Relaxed crystal structures

TiO2 (Pbca), relaxed in r2SCANh:
{"group": "Pbca", "cell": {"a": 5.122, "b": 9.16, "c": 5.435}, "sites": [["Ti", "8c", 0.1379, 0.1289, 0.0948], ["O", "8c", 0.0355, 0.7303, 0.1106], ["O", "8c", 0.1823, 0.5103, 0.3509]]}

Ti7GeO16 (P1), relaxed in r2SCANh:
{"group": "P1", "cell": {"a": 5.115, "b": 5.404, "c": 9.115, "alpha": 90.17, "beta": 89.75, "gamma": 90.12}, "sites": [["Ge", "1a", 0.8675, 0.9006, 0.8698], ["Ti", "1a", 0.1393, 0.0994, 0.1322], ["Ti", "1a", 0.6448, 0.3994, 0.1211], ["Ti", "1a", 0.3627, 0.6014, 0.8715], ["Ti", "1a", 0.3627, 0.0942, 0.6335], ["Ti", "1a", 0.6383, 0.8998, 0.3711], ["Ti", "1a", 0.1431, 0.5951, 0.3722], ["Ti", "1a", 0.8597, 0.4029, 0.6289], ["O", "1a", 0.9666, 0.8883, 0.27], ["O", "1a", 0.0331, 0.113, 0.7357], ["O", "1a", 0.5298, 0.3947, 0.7292], ["O", "1a", 0.4651, 0.6095, 0.2697], ["O", "1a", 0.4645, 0.1101, 0.2288], ["O", "1a", 0.5496, 0.8959, 0.7717], ["O", "1a", 0.0264, 0.6248, 0.7697], ["O", "1a", 0.9656, 0.3871, 0.2283], ["O", "1a", 0.8163, 0.6481, 0.4896], ["O", "1a", 0.18, 0.3481, 0.512], ["O", "1a", 0.6798, 0.1491, 0.5107], ["O", "1a", 0.3168, 0.848, 0.4924], ["O", "1a", 0.3204, 0.3568, 0.009], ["O", "1a", 0.6805, 0.6632, 0.9883], ["O", "1a", 0.1705, 0.8573, 0.985], ["O", "1a", 0.8163, 0.153, 0.006]]}

ThTi7O16 (P1), relaxed in r2SCANh:
{"group": "P1", "cell": {"a": 5.206, "b": 5.559, "c": 9.555, "alpha": 88.57, "beta": 91.3, "gamma": 88.33}, "sites": [["Th", "1a", 0.8301, 0.9185, 0.8653], ["Ti", "1a", 0.1381, 0.0872, 0.1355], ["Ti", "1a", 0.6229, 0.4052, 0.1415], ["Ti", "1a", 0.3697, 0.5192, 0.8567], ["Ti", "1a", 0.3675, 0.0671, 0.6136], ["Ti", "1a", 0.6373, 0.9072, 0.3703], ["Ti", "1a", 0.1356, 0.598, 0.3627], ["Ti", "1a", 0.8863, 0.3934, 0.6133], ["O", "1a", 0.9571, 0.8952, 0.2789], ["O", "1a", 0.0633, 0.112, 0.7067], ["O", "1a", 0.564, 0.3097, 0.7485], ["O", "1a", 0.4585, 0.6227, 0.2716], ["O", "1a", 0.4641, 0.1253, 0.2425], ["O", "1a", 0.4711, 0.8141, 0.7469], ["O", "1a", 0.0369, 0.5639, 0.7697], ["O", "1a", 0.9556, 0.4131, 0.2402], ["O", "1a", 0.8177, 0.6452, 0.4897], ["O", "1a", 0.1913, 0.3594, 0.5081], ["O", "1a", 0.6842, 0.1381, 0.5122], ["O", "1a", 0.3181, 0.8556, 0.4768], ["O", "1a", 0.3059, 0.3332, 0.0165], ["O", "1a", 0.645, 0.6158, 0.9876], ["O", "1a", 0.1852, 0.8596, 1.0126], ["O", "1a", 0.8157, 0.1645, 0.0453]]}

PbTi7O16 (P1), relaxed in r2SCANh:
{"group": "P1", "cell": {"a": 5.193, "b": 5.504, "c": 9.303, "alpha": 90.38, "beta": 90.13, "gamma": 89.4}, "sites": [["Pb", "1a", 0.8516, 0.9035, 0.8608], ["Ti", "1a", 0.1422, 0.0857, 0.1336], ["Ti", "1a", 0.6392, 0.3983, 0.1319], ["Ti", "1a", 0.3574, 0.5652, 0.8726], ["Ti", "1a", 0.3648, 0.095, 0.6208], ["Ti", "1a", 0.635, 0.8993, 0.3678], ["Ti", "1a", 0.1388, 0.5966, 0.3681], ["Ti", "1a", 0.8595, 0.4013, 0.6178], ["O", "1a", 0.9603, 0.8909, 0.2705], ["O", "1a", 0.0413, 0.1241, 0.7128], ["O", "1a", 0.5425, 0.3764, 0.7308], ["O", "1a", 0.4631, 0.612, 0.2711], ["O", "1a", 0.4647, 0.1119, 0.2314], ["O", "1a", 0.4948, 0.8733, 0.7589], ["O", "1a", 0.0381, 0.5904, 0.7655], ["O", "1a", 0.9647, 0.3942, 0.2318], ["O", "1a", 0.8171, 0.6527, 0.4878], ["O", "1a", 0.1822, 0.3586, 0.505], ["O", "1a", 0.6791, 0.1491, 0.5057], ["O", "1a", 0.3164, 0.8577, 0.4817], ["O", "1a", 0.3177, 0.3355, 0.0103], ["O", "1a", 0.6552, 0.6387, 0.9914], ["O", "1a", 0.1853, 0.8419, 0.9977], ["O", "1a", 0.8255, 0.1649, 0.0227]]}

Ti7SnO16 (P1), relaxed in r2SCANh:
{"group": "P1", "cell": {"a": 5.169, "b": 5.469, "c": 9.227, "alpha": 90.27, "beta": 89.95, "gamma": 89.67}, "sites": [["Sn", "1a", 0.8596, 0.8994, 0.8655], ["Ti", "1a", 0.1412, 0.0928, 0.1332], ["Ti", "1a", 0.6423, 0.3987, 0.1289], ["Ti", "1a", 0.3595, 0.5788, 0.8723], ["Ti", "1a", 0.364, 0.0948, 0.6264], ["Ti", "1a", 0.6362, 0.8999, 0.3693], ["Ti", "1a", 0.1409, 0.5977, 0.3699], ["Ti", "1a", 0.8605, 0.4009, 0.6213], ["O", "1a", 0.9625, 0.8913, 0.2704], ["O", "1a", 0.0381, 0.1197, 0.722], ["O", "1a", 0.5385, 0.3844, 0.7303], ["O", "1a", 0.4642, 0.612, 0.2709], ["O", "1a", 0.4645, 0.1124, 0.231], ["O", "1a", 0.5162, 0.8833, 0.7638], ["O", "1a", 0.0355, 0.6032, 0.7668], ["O", "1a", 0.9658, 0.3926, 0.2307], ["O", "1a", 0.817, 0.6515, 0.4886], ["O", "1a", 0.1816, 0.3557, 0.5074], ["O", "1a", 0.6798, 0.1495, 0.5077], ["O", "1a", 0.3163, 0.8552, 0.4858], ["O", "1a", 0.3187, 0.3444, 0.0103], ["O", "1a", 0.666, 0.6474, 0.9904], ["O", "1a", 0.1831, 0.8482, 0.9936], ["O", "1a", 0.8215, 0.1611, 0.0168]]}

HfTi7O16 (P1), relaxed in r2SCANh:
{"group": "P1", "cell": {"a": 5.168, "b": 5.475, "c": 9.257, "alpha": 90.13, "beta": 90.09, "gamma": 89.46}, "sites": [["Hf", "1a", 0.8543, 0.9018, 0.8645], ["Ti", "1a", 0.1381, 0.0898, 0.1293], ["Ti", "1a", 0.6388, 0.4016, 0.1324], ["Ti", "1a", 0.3585, 0.5761, 0.8713], ["Ti", "1a", 0.3627, 0.0947, 0.624], ["Ti", "1a", 0.6352, 0.9052, 0.3682], ["Ti", "1a", 0.1382, 0.5986, 0.3685], ["Ti", "1a", 0.8621, 0.4022, 0.6203], ["O", "1a", 0.9616, 0.8929, 0.2698], ["O", "1a", 0.0388, 0.1174, 0.7189], ["O", "1a", 0.5416, 0.3792, 0.7317], ["O", "1a", 0.4637, 0.6138, 0.2699], ["O", "1a", 0.4646, 0.114, 0.2309], ["O", "1a", 0.508, 0.8778, 0.7619], ["O", "1a", 0.0367, 0.5985, 0.7679], ["O", "1a", 0.9639, 0.3965, 0.2319], ["O", "1a", 0.8176, 0.6531, 0.4886], ["O", "1a", 0.1832, 0.3583, 0.5068], ["O", "1a", 0.6809, 0.1512, 0.5069], ["O", "1a", 0.317, 0.8579, 0.4838], ["O", "1a", 0.3157, 0.3422, 0.0103], ["O", "1a", 0.6687, 0.64, 0.9899], ["O", "1a", 0.1861, 0.8451, 0.9944], ["O", "1a", 0.8218, 0.1568, 0.0192]]}

ZrTi7O16 (P1), relaxed in r2SCANh:
{"group": "P1", "cell": {"a": 5.169, "b": 5.478, "c": 9.275, "alpha": 90.1, "beta": 90.14, "gamma": 89.35}, "sites": [["Zr", "1a", 0.8511, 0.9036, 0.8637], ["Ti", "1a", 0.1384, 0.0869, 0.1289], ["Ti", "1a", 0.6381, 0.4017, 0.1333], ["Ti", "1a", 0.358, 0.5728, 0.8713], ["Ti", "1a", 0.3631, 0.0935, 0.6229], ["Ti", "1a", 0.6352, 0.9052, 0.3681], ["Ti", "1a", 0.1376, 0.5973, 0.3681], ["Ti", "1a", 0.8626, 0.402, 0.6202], ["O", "1a", 0.9616, 0.8918, 0.2698], ["O", "1a", 0.0403, 0.1169, 0.7178], ["O", "1a", 0.5435, 0.3743, 0.7328], ["O", "1a", 0.4635, 0.613, 0.2699], ["O", "1a", 0.4651, 0.1133, 0.2311], ["O", "1a", 0.5046, 0.8726, 0.7605], ["O", "1a", 0.0367, 0.5959, 0.768], ["O", "1a", 0.9637, 0.3962, 0.2323], ["O", "1a", 0.8177, 0.6522, 0.4886], ["O", "1a", 0.1839, 0.358, 0.5069], ["O", "1a", 0.6815, 0.1502, 0.5067], ["O", "1a", 0.3173, 0.8576, 0.4829], ["O", "1a", 0.3155, 0.3397, 0.0106], ["O", "1a", 0.6674, 0.6376, 0.99], ["O", "1a", 0.1864, 0.8431, 0.9947], ["O", "1a", 0.8229, 0.1559, 0.0204]]}
